Relaxed structures: Fm-3m LaBi(100) on F-43m AlAs(110)

6 cells of LaBi(100) on 6 of AlAs(110), with [011] along [1-1-1]; the film is strained by +4.7% and −1.3% in the plane and −0.2% along its normal. The learned potential PET-MAD placed the film on the substrate, for up to three pairs of terminations. DFT then relaxed up to 6 Å on each side of the interface, with the rest of the substrate held and the rest of the film rigid, and the same atoms of each slab alone.

The interface (54 Al, 54 As, 24 Bi and 24 La atoms), relaxed in r2SCAN+rVV10:
156
Lattice="8.0146 5.6672 0 -8.0146 11.3344 0 0 0 43.2" pbc="T T F"
As -2.008 4.08 7.219
As 2 4.08 7.219
As -6.015 9.747 7.219
As -2.008 9.747 7.219
As 2 9.747 7.219
As -2.008 15.415 7.219
Al -0.003 5.238 7.899
Al 4.004 5.238 7.899
Al -4.011 10.906 7.899
Al -0.003 10.905 7.899
Al 4.004 10.905 7.899
Al -0.003 16.573 7.899
Al -2.003 2.849 9.341
Al 2.004 2.849 9.341
Al -6.01 8.516 9.341
Al -2.003 8.516 9.341
Al 2.004 8.516 9.341
Al -2.003 14.183 9.341
As -0.001 1.425 9.455
As -4.008 7.093 9.455
As -0.001 7.093 9.455
As 4.007 7.093 9.455
As -4.008 12.76 9.455
As -0.001 12.76 9.455
As -2.003 4.222 11.418
As 2.005 4.222 11.418
As -6.01 9.889 11.418
As -2.003 9.889 11.418
As 2.004 9.889 11.418
As -2.003 15.557 11.418
Al 0.002 5.652 11.458
Al 4.009 5.652 11.458
Al -4.006 11.32 11.458
Al 0.002 11.32 11.458
Al 4.009 11.32 11.458
Al 0.001 16.987 11.458
As 0 1.417 13.441
Al -2.004 2.834 13.441
Al 2.004 2.834 13.441
As -4.007 7.084 13.441
As 0 7.084 13.441
As 4.007 7.084 13.441
Al -6.011 8.501 13.441
Al -2.004 8.501 13.441
Al 2.004 8.501 13.441
As -4.007 12.751 13.441
As 0 12.751 13.441
Al -2.004 14.168 13.441
Al 0 0 15.444
As -2.004 4.25 15.444
As 2.004 4.25 15.444
As 6.011 4.25 15.444
Al -4.007 5.667 15.444
Al 0 5.667 15.444
Al 4.007 5.667 15.444
As -6.011 9.918 15.444
As -2.004 9.918 15.444
As 2.004 9.918 15.444
Al -4.007 11.334 15.444
Al 0 11.334 15.444
As 0 1.417 17.448
Al -2.004 2.834 17.448
Al 2.004 2.834 17.448
As -4.007 7.084 17.448
As 0 7.084 17.448
As 4.007 7.084 17.448
Al -6.011 8.501 17.448
Al -2.004 8.501 17.448
Al 2.004 8.501 17.448
As -4.007 12.751 17.448
As 0 12.751 17.448
Al -2.004 14.168 17.448
As -2.02 4.271 19.405
As 6.038 4.283 19.404
Al 0 5.624 19.413
As 2.017 9.924 19.429
Al 0.003 11.309 19.402
As 2.018 4.242 19.488
Al -4.017 5.704 19.504
Al 4.019 5.673 19.454
As -6.005 9.884 19.484
As -2.041 9.924 19.458
Al -4.051 11.349 19.472
Al -7.968 11.353 19.476
Al -2.032 14.122 21.319
Al -1.94 2.845 21.371
As -0.037 7.084 21.351
As 4.044 7.138 21.421
Al -2.03 8.474 21.45
Al 1.964 8.454 21.382
As 0.032 12.786 21.363
As 0.045 1.422 21.509
As -4.048 12.793 21.484
Al 1.997 2.929 21.58
As -4.044 7.034 21.632
Al -5.98 8.558 21.57
Al -0.001 10.875 22.784
As -2.014 15.354 23.332
As -1.899 4.163 23.373
Al 4.315 5.739 23.429
Al -3.904 11.298 23.422
Al -0.142 16.871 23.43
As 2.021 4.653 23.508
Al -0.159 5.904 23.469
As 1.905 9.595 23.53
As -2.001 9.774 23.525
Al 3.965 10.948 23.472
As -5.921 9.928 23.606
La -4.037 8.227 25.884
Bi 2.058 3.577 26.031
Bi 6.044 6.593 26.007
La 2.718 7.141 25.958
Bi -0.607 7.311 25.962
La 0.024 10.678 26.112
Bi -3.344 11.495 26.214
La -6.685 11.575 26.2
Bi 0.615 13.837 26.198
La -2.538 14.597 26.197
La -1.347 4.133 26.273
Bi 3.478 10.689 26.274
La 6.033 6.585 29.343
Bi 2.712 7.079 29.325
La -0.624 7.516 29.336
Bi -3.951 8.047 29.317
La 2.046 3.793 29.406
La 3.381 10.389 29.419
Bi 0.024 10.783 29.403
La -3.323 11.304 29.416
Bi -6.66 11.8 29.439
La 0.711 14.135 29.401
Bi -1.292 4.211 29.491
Bi -2.652 14.637 29.456
Bi 2.037 3.762 32.654
La -1.299 4.236 32.73
Bi 6.044 6.595 32.654
La 2.708 7.07 32.73
Bi -0.635 7.54 32.654
La -3.971 8.014 32.73
Bi 3.373 10.373 32.654
La 0.036 10.848 32.73
Bi -3.306 11.318 32.654
La -6.643 11.792 32.73
Bi 0.701 14.152 32.654
La -2.635 14.626 32.73
La 2.034 3.767 35.85
La 6.042 6.601 35.85
La -0.637 7.545 35.85
La 3.37 10.379 35.85
La -3.309 11.323 35.85
La 0.699 14.157 35.85
Bi -1.302 4.239 36.002
Bi 2.706 7.073 36.002
Bi -3.973 8.017 36.002
Bi 0.034 10.851 36.002
Bi -6.645 11.796 36.002
Bi -2.637 14.629 36.002

The strained slab of Fm-3m LaBi(100) alone (24 Bi and 24 La atoms), relaxed in r2SCAN+rVV10:
48
Lattice="8.0146 5.6672 0 -8.0146 11.3344 0 0 0 23.04" pbc="T T F"
Bi 2.044 3.785 6.534
Bi 6.052 6.619 6.534
Bi -0.627 7.564 6.534
Bi 3.38 10.397 6.534
Bi -3.299 11.342 6.534
Bi 0.709 14.175 6.534
La -1.295 4.257 6.699
La 2.712 7.091 6.698
La -3.966 8.036 6.698
La 0.041 10.869 6.698
La -6.638 11.814 6.698
La -2.631 14.647 6.698
La 2.048 3.782 9.853
Bi -1.292 4.254 9.922
La 6.055 6.615 9.853
Bi 2.715 7.088 9.922
La -0.624 7.56 9.853
Bi -3.963 8.032 9.922
La 3.384 10.393 9.853
Bi 0.044 10.866 9.922
La -3.295 11.338 9.853
Bi -6.635 11.81 9.922
La 0.712 14.172 9.853
Bi -2.628 14.644 9.922
Bi 2.05 3.776 13.151
La -1.286 4.25 13.226
Bi 6.058 6.61 13.151
La 2.721 7.084 13.226
Bi -0.621 7.554 13.151
La -3.958 8.028 13.226
Bi 3.386 10.388 13.151
La 0.05 10.862 13.226
Bi -3.293 11.332 13.151
La -6.629 11.807 13.226
Bi 0.714 14.166 13.151
La -2.622 14.64 13.226
La 2.048 3.781 16.348
La 6.055 6.615 16.348
La -0.624 7.559 16.348
La 3.383 10.393 16.348
La -3.295 11.338 16.348
La 0.712 14.171 16.348
Bi -1.288 4.253 16.499
Bi 2.719 7.087 16.499
Bi -3.96 8.031 16.499
Bi 0.047 10.865 16.499
Bi -6.631 11.81 16.499
Bi -2.624 14.643 16.499
